Relaxed crystal structures

LaAl2 (P42/mmc), relaxed in r2SCAN:
{"group": "P4_2/mmc", "cell": {"a": 4.462, "c": 15.498}, "sites": [["La", "2e", 0, 0, 0.25], ["La", "2c", 0, 0.5, 0], ["Al", "4h", 0.5, 0.5, 0.1665], ["Al", "4i", 0, 0.5, 0.4173]]}

LaAl2 (I41/amd), relaxed in r2SCAN:
{"group": "I4_1/amd", "origin": 1, "cell": {"a": 4.464, "c": 46.439}, "sites": [["La", "4a", 0, 0, 0], ["La", "8e", 0, 0, 0.1667], ["Al", "8e", 0, 0, 0.4722], ["Al", "8e", 0, 0, 0.3612], ["Al", "8e", 0, 0, 0.3057]]}

LaAl2 (P42/mmc), relaxed in r2SCAN:
{"group": "P4_2/mmc", "cell": {"a": 4.465, "c": 30.957}, "sites": [["La", "2e", 0, 0, 0.25], ["La", "2a", 0, 0, 0], ["La", "4i", 0, 0.5, 0.125], ["Al", "4h", 0.5, 0.5, 0.0417], ["Al", "4h", 0.5, 0.5, 0.2083], ["Al", "4i", 0, 0.5, 0.4167], ["Al", "4i", 0, 0.5, 0.3336]]}

LaAl2 (Imma), relaxed in r2SCAN:
{"group": "Imma", "cell": {"a": 4.455, "b": 4.47, "c": 46.502}, "sites": [["La", "4e", 0, 0.25, 0.5418], ["La", "4e", 0, 0.25, 0.875], ["La", "4e", 0, 0.25, 0.7084], ["Al", "4e", 0, 0.25, 0.014], ["Al", "4e", 0, 0.25, 0.0695], ["Al", "4e", 0, 0.25, 0.4025], ["Al", "4e", 0, 0.25, 0.3472], ["Al", "4e", 0, 0.25, 0.1806], ["Al", "4e", 0, 0.25, 0.2361]]}

La5Al12 (Immm), relaxed in r2SCAN:
{"group": "Immm", "cell": {"a": 4.41, "b": 4.455, "c": 41.909}, "sites": [["La", "2a", 0, 0, 0], ["La", "4j", 0.5, 0, 0.4072], ["La", "4i", 0, 0, 0.1861], ["Al", "4i", 0, 0, 0.4692], ["Al", "4j", 0.5, 0, 0.0615], ["Al", "4j", 0.5, 0, 0.123], ["Al", "4i", 0, 0, 0.3471], ["Al", "4i", 0, 0, 0.2861], ["Al", "4j", 0.5, 0, 0.2497]]}

LaAl3 (Cmcm), relaxed in r2SCAN:
{"group": "Cmcm", "cell": {"a": 4.368, "b": 18.737, "c": 4.424}, "sites": [["La", "4c", 0, 0.106, 0.25], ["Al", "4c", 0, 0.331, 0.25], ["Al", "4c", 0, 0.4675, 0.25], ["Al", "4c", 0, 0.7493, 0.25]]}

La5Al11 (Imm2), relaxed in r2SCAN:
{"group": "Imm2", "cell": {"a": 4.512, "b": 4.481, "c": 40.476}, "sites": [["La", "2a", 0, 0, 0], ["La", "2b", 0, 0.5, 0.095], ["La", "2b", 0, 0.5, 0.9046], ["La", "2a", 0, 0, 0.1901], ["La", "2a", 0, 0, 0.8092], ["Al", "2a", 0, 0, 0.4679], ["Al", "2a", 0, 0, 0.5315], ["Al", "2b", 0, 0.5, 0.563], ["Al", "2b", 0, 0.5, 0.4365], ["Al", "2b", 0, 0.5, 0.6264], ["Al", "2b", 0, 0.5, 0.3729], ["Al", "2a", 0, 0, 0.3417], ["Al", "2a", 0, 0, 0.6576], ["Al", "2a", 0, 0, 0.2793], ["Al", "2a", 0, 0, 0.7208], ["Al", "2b", 0, 0.5, 0.2499]]}

LaAl2 (Cmmm), relaxed in r2SCAN:
{"group": "Cmmm", "cell": {"a": 4.473, "b": 54.169, "c": 4.459}, "sites": [["La", "2a", 0, 0, 0], ["La", "4j", 0, 0.0713, 0.5], ["La", "4i", 0, 0.1428, 0], ["La", "4j", 0, 0.2141, 0.5], ["Al", "4j", 0, 0.4762, 0.5], ["Al", "4i", 0, 0.4524, 0], ["Al", "4i", 0, 0.4048, 0], ["Al", "4j", 0, 0.3811, 0.5], ["Al", "4j", 0, 0.3336, 0.5], ["Al", "4i", 0, 0.3096, 0], ["Al", "4i", 0, 0.262, 0]]}

La3Al7 (Cmcm), relaxed in r2SCAN:
{"group": "Cmcm", "cell": {"a": 4.422, "b": 49.6, "c": 4.457}, "sites": [["La", "4c", 0, 0.0391, 0.25], ["La", "4c", 0, 0.8826, 0.25], ["La", "4c", 0, 0.1961, 0.25], ["Al", "4c", 0, 0.487, 0.25], ["Al", "4c", 0, 0.4349, 0.25], ["Al", "4c", 0, 0.5909, 0.25], ["Al", "4c", 0, 0.6429, 0.25], ["Al", "4c", 0, 0.332, 0.25], ["Al", "4c", 0, 0.2804, 0.25], ["Al", "4c", 0, 0.7498, 0.25]]}

La5Al12 (I-4m2), relaxed in r2SCAN:
{"group": "I-4m2", "cell": {"a": 4.436, "c": 41.92}, "sites": [["La", "2a", 0, 0, 0], ["La", "4f", 0, 0.5, 0.0927], ["La", "4e", 0, 0, 0.1861], ["Al", "4e", 0, 0, 0.4691], ["Al", "4f", 0, 0.5, 0.5617], ["Al", "4f", 0, 0.5, 0.623], ["Al", "4e", 0, 0, 0.3471], ["Al", "4e", 0, 0, 0.2861], ["Al", "2c", 0, 0.5, 0.25], ["Al", "2d", 0, 0.5, 0.75]]}

La5Al12 (C2/m), relaxed in r2SCAN:
{"group": "C2/m", "cell": {"a": 22.496, "b": 7.698, "c": 9.951, "beta": 98.56}, "sites": [["La", "4i", 0.0891, 0, 0.6433], ["La", "4i", 0.1859, 0, 0.276], ["La", "4i", 0.272, 0, 0.9076], ["La", "4i", 0.3623, 0, 0.5414], ["La", "4i", 0.4562, 0, 0.1804], ["Al", "4i", 0.0493, 0, 0.0801], ["Al", "4h", 0, 0.3335, 0.5], ["Al", "8j", 0.0974, 0.3346, 0.1486], ["Al", "8j", 0.1776, 0.333, 0.771], ["Al", "8j", 0.2749, 0.3336, 0.4106], ["Al", "8j", 0.3563, 0.333, 0.032], ["Al", "8j", 0.4442, 0.3334, 0.6643]]}

LaAl3 (P-62m), relaxed in r2SCAN:
{"group": "P-62m", "cell": {"a": 7.772, "c": 8.804}, "sites": [["La", "2c", "1/3", "2/3", 0], ["La", "2d", "1/3", "2/3", 0.5], ["La", "1b", 0, 0, 0.5], ["Al", "3f", 0.194, 0, 0], ["Al", "6i", 0.3469, 0, 0.2693], ["Al", "6i", 0.6806, 0, 0.2428]]}

La5Al12 (Pmmm), relaxed in r2SCAN:
{"group": "Pmmm", "cell": {"a": 4.421, "b": 4.447, "c": 41.896}, "sites": [["La", "1a", 0, 0, 0], ["La", "2r", 0, 0.5, 0.0935], ["La", "2s", 0.5, 0, 0.2213], ["La", "2t", 0.5, 0.5, 0.3147], ["La", "2s", 0.5, 0, 0.4074], ["La", "1h", 0.5, 0.5, 0.5], ["Al", "2t", 0.5, 0.5, 0.0307], ["Al", "2s", 0.5, 0, 0.0603], ["Al", "2s", 0.5, 0, 0.1214], ["Al", "2q", 0, 0, 0.1575], ["Al", "2t", 0.5, 0.5, 0.1573], ["Al", "2r", 0, 0.5, 0.1934], ["Al", "2r", 0, 0.5, 0.2545], ["Al", "2q", 0, 0, 0.2843], ["Al", "2q", 0, 0, 0.3458], ["Al", "2r", 0, 0.5, 0.3766], ["Al", "2r", 0, 0.5, 0.4382], ["Al", "2q", 0, 0, 0.4692]]}
